Relaxed point defects in GeSc2Te4 (R-3m)

Each is one defect in a periodic cell, named by the atoms that it adds and removes. Nearby atoms may have rearranged, and its site needn't be the most stable one. Unless it was free, the lattice is the bulk crystal's, which may come from another functional.

One Te vacancy (Ge9Sc18Te35), relaxed in r2SCAN+rVV10:
62
Lattice="6.2275 10.7863 0 -12.455 0 0 -20.7583 -9.5878 13.6462" pbc="T T T"
Ge -8.247 7.28 0.026
Ge -0.058 7.278 0.027
Ge -4.149 0 0.076
Ge -6.232 3.489 0.086
Ge -2.07 3.489 0.092
Ge 2.073 3.738 0.059
Ge -4.151 7.101 0.128
Te -10.381 1.184 1.725
Te -4.154 4.85 1.733
Te -6.184 1.21 1.779
Te -2.119 1.208 1.782
Te -8.303 4.788 1.768
Te 0 4.787 1.769
Te -6.239 8.388 1.778
Te -2.068 8.389 1.776
Te 2.078 8.388 1.772
Sc -14.529 -1.214 3.679
Sc -10.383 -1.204 3.661
Sc -6.227 -1.207 3.67
Sc -4.153 2.322 3.678
Sc -12.543 2.419 3.67
Sc -8.214 2.421 3.666
Sc -10.37 5.959 3.68
Sc -6.226 6.046 3.677
Sc -2.088 6.042 3.671
Te -10.378 3.534 5.135
Te -18.667 -3.603 5.177
Te -14.545 -3.6 5.204
Te -10.382 -3.579 5.209
Te -16.607 -0.034 5.216
Te -12.452 0.01 5.169
Te -8.308 0.011 5.161
Te -14.561 3.629 5.186
Te -6.199 3.631 5.184
Te -20.671 -2.464 8.415
Te -16.694 -2.466 8.42
Te -14.535 -6.007 8.549
Te -18.684 1.204 8.496
Te -12.454 4.783 8.474
Te -22.831 -6.004 8.554
Te -12.456 -2.33 8.629
Te -14.475 1.159 8.631
Te -10.436 1.157 8.63
Sc -20.729 -4.797 10.028
Sc -16.633 -4.8 10.029
Sc -22.636 -1.315 9.967
Sc -14.729 -1.314 9.968
Sc -18.684 -1.168 10.034
Sc -20.753 2.372 10.048
Sc -16.614 2.372 10.048
Sc -24.913 -4.786 10.054
Sc -12.455 2.502 10.077
Te -24.91 -7.197 11.946
Te -27.001 -3.572 11.923
Te -22.82 -3.572 11.923
Te -18.683 -3.617 11.924
Te -20.76 -0.04 11.9
Te -16.607 -0.039 11.899
Te -29.061 -7.214 11.959
Te -20.759 -7.215 11.959
Ge -26.317 1.189 13.279
Ge -23.499 1.189 13.282
